Relaxed structures: P6/mmm LaZn5(0001) on Cmcm YGe3(010)

3 cells of LaZn5(0001) on 5 of YGe3(010), with [11-20] along [101]; the film is strained by +3.5% and −1.3% in the plane and −0.9% along its normal. The learned potential PET-MAD placed the film on the substrate, for up to three pairs of terminations. DFT then relaxed up to 6 Å on each side of the interface, with the rest of the substrate held and the rest of the film rigid, and the same atoms of each slab alone.

The interface (60 Ge, 9 La, 20 Y and 45 Zn atoms), relaxed in r2SCAN+rVV10:
134
Lattice="3.8862 3.9983 0 -11.6587 7.9966 0 0 0 44.8" pbc="T T F"
Ge 0.972 1.987 6.739
Ge -6.801 5.985 6.739
Ge -2.914 5.985 6.739
Ge 0.972 5.985 6.739
Ge -6.801 9.984 6.739
Ge -4.83 4.003 6.759
Ge -0.944 4.003 6.759
Ge 2.942 4.003 6.759
Ge -8.717 8.002 6.759
Ge -4.83 8.002 6.759
Y -0.973 1.996 9.206
Y -4.859 5.995 9.206
Y -0.973 5.995 9.206
Y -8.745 9.993 9.206
Y -4.859 9.993 9.206
Ge -2.915 3.995 10.08
Ge 0.971 3.995 10.08
Ge -10.688 7.993 10.08
Ge -6.801 7.993 10.08
Ge -2.915 7.993 10.08
Ge -4.858 3.998 11.691
Ge -0.972 3.998 11.691
Ge 2.915 3.998 11.691
Ge -8.744 7.997 11.691
Ge -4.858 7.997 11.691
Y -2.915 1.999 12.654
Y 0.972 1.999 12.654
Y -6.801 5.997 12.654
Y -2.915 5.997 12.654
Y -6.801 9.996 12.654
Ge -0.972 1.999 14.942
Ge -2.915 3.998 14.897
Ge 0.972 3.998 14.897
Ge -8.744 5.997 14.942
Ge -4.858 5.998 14.942
Ge -0.972 5.998 14.942
Ge -10.687 7.997 14.897
Ge -6.801 7.997 14.897
Ge -2.915 7.997 14.897
Ge -8.744 9.996 14.942
Ge -0.972 1.999 17.411
Ge -2.915 3.998 17.365
Ge 0.972 3.998 17.365
Ge -8.744 5.997 17.411
Ge -4.858 5.997 17.411
Ge -0.972 5.997 17.411
Ge -10.687 7.997 17.365
Ge -6.801 7.997 17.365
Ge -2.915 7.997 17.365
Ge -8.744 9.996 17.411
Y -4.858 3.998 19.653
Y -0.972 3.998 19.653
Y 2.915 3.998 19.653
Y -8.744 7.997 19.653
Y -4.858 7.997 19.653
Ge -2.915 1.999 20.616
Ge 0.972 1.999 20.616
Ge -6.801 5.997 20.616
Ge -2.915 5.998 20.616
Ge -6.801 9.996 20.616
Ge -0.965 1.993 22.192
Ge -8.744 5.999 22.245
Ge -4.868 6.018 22.212
Ge -0.977 6.004 22.193
Ge -8.733 9.978 22.21
Y -2.896 3.979 23.075
Y 0.954 4.017 23.077
Y -10.694 8 23.128
Y -2.907 7.997 23.126
Y -6.802 8 23.346
Ge 0.91 2.098 25.255
Ge -4.763 3.941 25.338
Ge 2.815 4.059 25.336
Ge -2.85 5.899 25.256
Ge -0.97 4.001 25.616
Ge -6.655 5.797 25.576
Ge 0.968 5.997 25.571
Ge -6.942 10.205 25.587
Ge -4.621 7.783 25.663
Ge -8.973 8.208 25.668
Zn -4.603 5.569 27.443
Zn -8.972 10.393 27.438
Zn -2.522 3.56 27.715
Zn 0.64 4.381 27.701
Zn -9.746 6.973 27.771
Zn -3.809 8.99 27.765
La -6.786 7.988 27.854
La -0.292 1.376 27.994
La -1.588 6.564 27.989
Zn 1.679 3.29 29.772
Zn -3.568 4.659 29.767
Zn -6.119 5.316 29.792
Zn -4.195 7.301 29.834
Zn -9.358 8.647 29.849
Zn -4.834 9.975 29.846
Zn -7.432 10.637 29.804
Zn -0.943 3.972 29.878
Zn 1 5.971 29.895
La -0.297 1.33 31.931
Zn -2.49 3.584 31.91
Zn 0.597 4.367 31.91
Zn -4.625 5.695 31.881
La -1.595 6.621 31.928
Zn -9.803 7.047 31.911
La -6.775 7.974 31.915
Zn -3.744 8.9 31.905
Zn -8.927 10.253 31.888
Zn 1.646 3.31 33.975
Zn -0.945 3.974 33.985
Zn -3.536 4.643 33.975
Zn -6.127 5.307 33.985
Zn 0.996 5.974 33.997
Zn -4.186 7.307 33.997
Zn -9.368 8.64 33.997
Zn -4.831 9.974 33.975
Zn -7.422 10.638 33.985
Zn -2.466 3.585 36.01
Zn 0.573 4.366 36.013
Zn -4.609 5.699 36.013
Zn -9.79 7.032 36.013
Zn -3.762 8.916 36.01
Zn -8.944 10.249 36.01
La -0.297 1.31 36.091
La -1.592 6.641 36.091
La -6.774 7.974 36.091
Zn -0.949 3.973 38.144
Zn -6.131 5.306 38.144
Zn 0.999 5.972 38.099
Zn -4.183 7.305 38.099
Zn -9.364 8.637 38.099
Zn -7.426 10.637 38.144
Zn 1.647 3.311 38.172
Zn -3.535 4.643 38.172
Zn -4.83 9.974 38.172

The strained slab of P6/mmm LaZn5(0001) alone (9 La and 45 Zn atoms), relaxed in r2SCAN+rVV10:
54
Lattice="3.8862 3.9983 0 -11.6587 7.9966 0 0 0 24" pbc="T T F"
Zn -2.49 3.59 6.748
Zn 0.6 4.362 6.747
Zn -4.614 5.662 6.745
Zn -9.781 7.001 6.748
Zn -3.768 8.947 6.748
Zn -8.935 10.287 6.746
La -0.283 1.321 6.818
La -1.608 6.631 6.818
La -6.775 7.974 6.817
Zn -0.945 3.975 8.841
Zn 0.998 5.974 8.849
Zn -4.187 7.304 8.836
Zn -9.363 8.643 8.836
Zn 1.647 3.308 8.878
Zn -3.538 4.642 8.878
Zn -6.13 5.305 8.855
Zn -4.832 9.973 8.882
Zn -7.419 10.642 8.855
La -0.298 1.309 10.941
Zn -2.455 3.57 10.927
Zn 0.564 4.38 10.927
Zn -4.616 5.714 10.928
La -1.593 6.64 10.941
Zn -9.797 7.049 10.93
La -6.775 7.973 10.943
Zn -3.753 8.897 10.93
Zn -8.933 10.232 10.928
Zn 1.647 3.309 12.999
Zn -0.945 3.973 13.009
Zn -3.535 4.642 12.999
Zn -6.126 5.306 13.009
Zn 0.996 5.973 13.022
Zn -4.185 7.306 13.022
Zn -9.367 8.639 13.022
Zn -4.83 9.973 12.999
Zn -7.422 10.637 13.009
Zn -2.466 3.584 15.034
Zn 0.574 4.365 15.037
Zn -4.608 5.698 15.037
Zn -9.79 7.031 15.037
Zn -3.761 8.915 15.034
Zn -8.943 10.248 15.034
La -0.296 1.309 15.116
La -1.591 6.64 15.116
La -6.773 7.973 15.116
Zn 0.999 5.971 17.124
Zn -4.182 7.304 17.124
Zn -9.364 8.636 17.124
Zn 1.647 3.31 17.196
Zn -0.949 3.972 17.169
Zn -3.534 4.642 17.196
Zn -6.13 5.305 17.169
Zn -4.83 9.974 17.196
Zn -7.426 10.636 17.169

The interface (60 Ge, 9 La, 20 Y and 45 Zn atoms), relaxed in r2SCAN+rVV10:
134
Lattice="3.8862 3.9983 0 -11.6587 7.9966 0 0 0 44.8" pbc="T T F"
Ge 0.972 1.987 6.861
Ge -4.83 4.003 6.881
Ge -0.944 4.003 6.881
Ge 2.942 4.003 6.881
Ge -6.801 5.985 6.861
Ge -2.914 5.985 6.861
Ge 0.972 5.985 6.861
Ge -8.717 8.002 6.881
Ge -4.83 8.002 6.881
Ge -6.801 9.984 6.861
Y -0.973 1.996 9.328
Y -4.859 5.995 9.328
Y -0.973 5.995 9.328
Y -8.745 9.993 9.328
Y -4.859 9.993 9.328
Ge -2.915 3.995 10.202
Ge 0.971 3.995 10.202
Ge -10.688 7.993 10.202
Ge -6.801 7.993 10.202
Ge -2.915 7.993 10.202
Ge -4.858 3.998 11.812
Ge -0.972 3.998 11.812
Ge 2.915 3.998 11.812
Ge -8.744 7.997 11.812
Ge -4.858 7.997 11.812
Y -2.915 1.999 12.776
Y 0.972 1.999 12.776
Y -6.801 5.997 12.776
Y -2.915 5.997 12.776
Y -6.801 9.996 12.776
Ge -2.915 3.998 15.018
Ge 0.972 3.998 15.018
Ge -10.687 7.997 15.018
Ge -6.801 7.997 15.018
Ge -2.915 7.997 15.018
Ge -0.972 1.999 15.064
Ge -8.744 5.997 15.064
Ge -4.858 5.998 15.064
Ge -0.972 5.998 15.064
Ge -8.744 9.996 15.064
Ge -0.972 1.999 17.532
Ge -2.915 3.998 17.487
Ge 0.972 3.998 17.487
Ge -8.744 5.997 17.532
Ge -4.858 5.997 17.532
Ge -0.972 5.997 17.532
Ge -10.687 7.997 17.487
Ge -6.801 7.997 17.487
Ge -2.915 7.997 17.487
Ge -8.744 9.996 17.532
Y -4.858 3.998 19.775
Y -0.972 3.998 19.775
Y 2.915 3.998 19.775
Y -8.744 7.997 19.775
Y -4.858 7.997 19.775
Ge -2.915 1.999 20.738
Ge 0.972 1.999 20.738
Ge -6.801 5.997 20.738
Ge -2.915 5.998 20.738
Ge -6.801 9.996 20.738
Ge -0.969 1.999 22.314
Ge -4.859 5.991 22.338
Ge -0.977 6.003 22.326
Ge -8.737 9.983 22.321
Ge -4.862 9.989 22.342
Y 0.973 3.995 23.209
Y -2.895 3.979 23.254
Y -10.703 8.004 23.256
Y -6.792 7.986 23.319
Y -2.932 8.004 23.298
Ge 0.943 2.001 25.506
Ge -4.811 3.888 25.508
Ge -2.839 5.947 25.478
Ge -8.825 8.052 25.542
Ge -6.877 10.06 25.491
Ge 2.912 4.03 25.551
Ge -0.922 4.082 25.633
Ge 0.92 5.94 25.572
Ge -6.692 5.979 25.878
Ge -4.898 7.893 25.9
Zn -8.952 10.2 27.459
Zn -2.634 3.628 27.564
Zn 0.034 2.912 27.693
Zn 1.99 4.947 27.712
Zn -5.222 4.448 27.806
Zn -3.347 6.378 27.805
Zn -8.285 7.505 27.824
Zn -6.373 9.48 27.789
Zn -3.859 8.959 27.907
La -0.596 5.574 29.594
Zn -1.498 2.546 29.712
Zn 1.561 3.307 29.677
Zn -3.633 4.671 29.746
La -11.009 8.288 29.656
Zn -7.988 9.23 29.728
La -5.81 6.957 29.817
Zn -2.744 7.851 29.839
Zn -4.972 10.04 29.851
Zn 0.026 2.945 31.793
Zn -2.546 3.596 31.8
Zn -5.128 4.25 31.833
Zn 1.959 4.938 31.779
Zn -3.184 6.25 31.815
Zn -8.422 7.633 31.823
Zn -6.482 9.626 31.833
Zn -9.064 10.286 31.8
Zn -3.863 8.937 31.852
Zn -1.492 2.525 33.914
Zn 1.541 3.355 33.916
Zn -3.64 4.688 33.916
La -0.622 5.608 33.901
La -5.803 6.941 33.901
Zn -2.788 7.856 33.914
La -10.985 8.273 33.901
Zn -7.97 9.189 33.914
Zn -4.936 10.019 33.916
Zn 0.028 2.94 35.983
Zn -2.568 3.604 35.974
Zn -5.154 4.273 35.983
Zn 1.966 4.943 36.002
Zn -3.215 6.276 36.002
Zn -8.397 7.608 36.002
Zn -3.864 8.935 35.974
Zn -6.449 9.604 35.983
Zn -9.045 10.267 35.974
La -0.62 5.61 38.019
La -5.802 6.943 38.019
La -10.984 8.276 38.019
Zn -1.487 2.563 38.061
Zn 1.544 3.329 38.066
Zn -3.638 4.662 38.066
Zn -2.783 7.894 38.061
Zn -7.964 9.227 38.061
Zn -4.934 9.993 38.066

The strained slab of P6/mmm LaZn5(0001) alone (9 La and 45 Zn atoms), relaxed in r2SCAN+rVV10:
54
Lattice="3.8862 3.9983 0 -11.6587 7.9966 0 0 0 24" pbc="T T F"
Zn 0.016 2.924 6.788
Zn -2.575 3.59 6.765
Zn -5.166 4.257 6.788
Zn 1.959 4.923 6.817
Zn -3.222 6.256 6.817
Zn -8.404 7.589 6.817
Zn -3.871 8.921 6.765
Zn -6.461 9.588 6.788
Zn -9.052 10.253 6.765
La -0.632 5.589 8.754
La -5.813 6.922 8.754
La -10.995 8.255 8.754
Zn -1.51 2.567 8.92
Zn 1.542 3.281 8.92
Zn -3.639 4.613 8.92
Zn -2.806 7.898 8.92
Zn -7.987 9.231 8.92
Zn -4.935 9.944 8.92
Zn 1.959 4.922 10.935
Zn -3.222 6.255 10.935
Zn -8.404 7.588 10.935
Zn 0.016 2.924 10.971
Zn -2.575 3.591 10.991
Zn -5.166 4.257 10.971
Zn -3.87 8.922 10.991
Zn -6.461 9.588 10.971
Zn -9.052 10.255 10.991
Zn -1.502 2.507 13.044
Zn 1.532 3.337 13.047
Zn -3.65 4.67 13.047
La -0.631 5.59 13.032
La -5.812 6.923 13.032
Zn -2.797 7.838 13.044
La -10.994 8.255 13.032
Zn -7.979 9.171 13.044
Zn -4.945 10.001 13.047
Zn 0.019 2.923 15.113
Zn -2.577 3.586 15.105
Zn -5.163 4.255 15.113
Zn 1.957 4.925 15.133
Zn -3.224 6.258 15.133
Zn -8.406 7.59 15.133
Zn -3.873 8.917 15.105
Zn -6.459 9.586 15.113
Zn -9.054 10.25 15.105
La -0.629 5.592 17.149
La -5.811 6.925 17.149
La -10.993 8.258 17.149
Zn -1.496 2.545 17.191
Zn 1.534 3.311 17.196
Zn -3.647 4.644 17.196
Zn -2.792 7.876 17.191
Zn -7.974 9.209 17.191
Zn -4.943 9.975 17.196

The interface (60 Ge, 9 La, 20 Y and 45 Zn atoms), relaxed in r2SCAN+rVV10:
134
Lattice="3.8862 3.9983 0 -11.6587 7.9966 0 0 0 44.8" pbc="T T F"
Ge 0.968 1.999 6.686
Ge -4.857 3.998 6.716
Ge -0.97 3.998 6.716
Ge 2.916 3.998 6.716
Ge -6.805 5.997 6.686
Ge -2.919 5.997 6.686
Ge 0.968 5.997 6.686
Ge -8.743 7.997 6.716
Ge -4.856 7.997 6.716
Ge -6.805 9.995 6.686
Ge -2.911 2.006 9.172
Ge 0.975 2.007 9.172
Ge -4.867 3.996 9.219
Ge -0.981 3.996 9.219
Ge 2.905 3.996 9.219
Ge -6.797 6.005 9.172
Ge -2.911 6.005 9.172
Ge -8.754 7.995 9.219
Ge -4.867 7.995 9.219
Ge -6.797 10.003 9.172
Y -0.972 1.999 11.481
Y -8.744 5.997 11.481
Y -4.858 5.998 11.481
Y -0.972 5.998 11.481
Y -8.744 9.996 11.481
Ge -2.915 3.998 12.444
Ge 0.972 3.998 12.444
Ge -10.687 7.997 12.444
Ge -6.801 7.997 12.444
Ge -2.915 7.997 12.444
Ge -4.858 3.998 14.041
Ge -0.972 3.998 14.041
Ge 2.915 3.998 14.041
Ge -8.744 7.997 14.041
Ge -4.858 7.997 14.041
Y -2.915 1.999 15.005
Y 0.972 1.999 15.005
Y -6.801 5.997 15.005
Y -2.915 5.997 15.005
Y -6.801 9.996 15.005
Ge -2.915 3.998 17.247
Ge 0.972 3.998 17.247
Ge -10.687 7.997 17.247
Ge -6.801 7.997 17.247
Ge -2.915 7.997 17.247
Ge -0.972 1.999 17.293
Ge -8.744 5.997 17.293
Ge -4.858 5.998 17.293
Ge -0.972 5.998 17.293
Ge -8.744 9.996 17.293
Ge -2.915 3.998 19.716
Ge 0.972 3.998 19.716
Ge -10.687 7.997 19.716
Ge -6.801 7.997 19.716
Ge -2.915 7.997 19.716
Ge -0.972 1.999 19.761
Ge -8.744 5.997 19.761
Ge -4.858 5.997 19.761
Ge -0.972 5.997 19.761
Ge -8.744 9.996 19.761
Y -4.857 3.999 21.964
Y -0.951 3.977 21.984
Y 2.929 3.982 22.03
Y -8.759 8.016 22.029
Y -4.877 8.02 21.982
Ge -2.914 5.999 22.818
Ge -2.874 1.985 22.922
Ge -6.839 6.013 22.915
Ge 0.974 1.978 23.084
Ge -6.804 10.021 23.076
Ge -4.842 6.009 24.44
Ge -0.989 5.99 24.442
Ge -0.981 1.978 24.672
Ge -8.732 6.019 24.659
Ge -8.742 10.001 24.691
Y -2.964 4.034 25.242
Y -2.867 7.966 25.247
Y 0.895 4.048 25.388
Y -6.728 7.953 25.373
Y -10.676 7.996 25.717
Zn -8.712 9.982 27.431
Zn -4.831 3.986 27.746
Zn -2.88 5.984 27.726
Zn 0.385 2.479 27.85
Zn -6.145 9.492 27.841
Zn -2.202 3.182 27.888
Zn 2.413 4.577 27.891
Zn -8.183 7.394 27.894
Zn -3.559 8.794 27.909
La -0.289 5.228 29.738
La -5.472 6.742 29.732
Zn 1.909 2.991 29.916
Zn -3.389 4.363 29.898
Zn -2.37 7.603 29.901
La -10.657 7.988 29.855
Zn -7.671 8.979 29.917
Zn -1.162 2.193 29.957
Zn -4.612 9.784 29.962
Zn -2.883 5.986 31.924
Zn 0.345 2.664 31.983
Zn -2.239 3.334 31.963
Zn -4.825 3.989 31.996
Zn 2.279 4.644 31.973
Zn -8.041 7.327 31.976
Zn -3.525 8.64 31.961
Zn -6.11 9.307 31.985
Zn -8.712 9.985 32.005
La -0.291 5.32 34.047
La -5.472 6.653 34.047
La -10.654 7.986 34.047
Zn -1.162 2.238 34.059
Zn 1.872 3.068 34.062
Zn -3.31 4.401 34.062
Zn -2.457 7.569 34.059
Zn -7.639 8.902 34.059
Zn -4.605 9.732 34.062
Zn 0.358 2.653 36.128
Zn -2.237 3.316 36.12
Zn -4.823 3.986 36.128
Zn 2.297 4.655 36.148
Zn -2.884 5.988 36.148
Zn -8.066 7.321 36.148
Zn -3.533 8.647 36.12
Zn -6.119 9.317 36.128
Zn -8.715 9.98 36.12
Zn -1.157 2.276 38.206
Zn 1.874 3.041 38.211
Zn -3.307 4.374 38.211
La -0.29 5.323 38.164
La -5.471 6.656 38.164
Zn -2.452 7.607 38.206
La -10.653 7.988 38.164
Zn -7.634 8.939 38.206
Zn -4.603 9.705 38.211
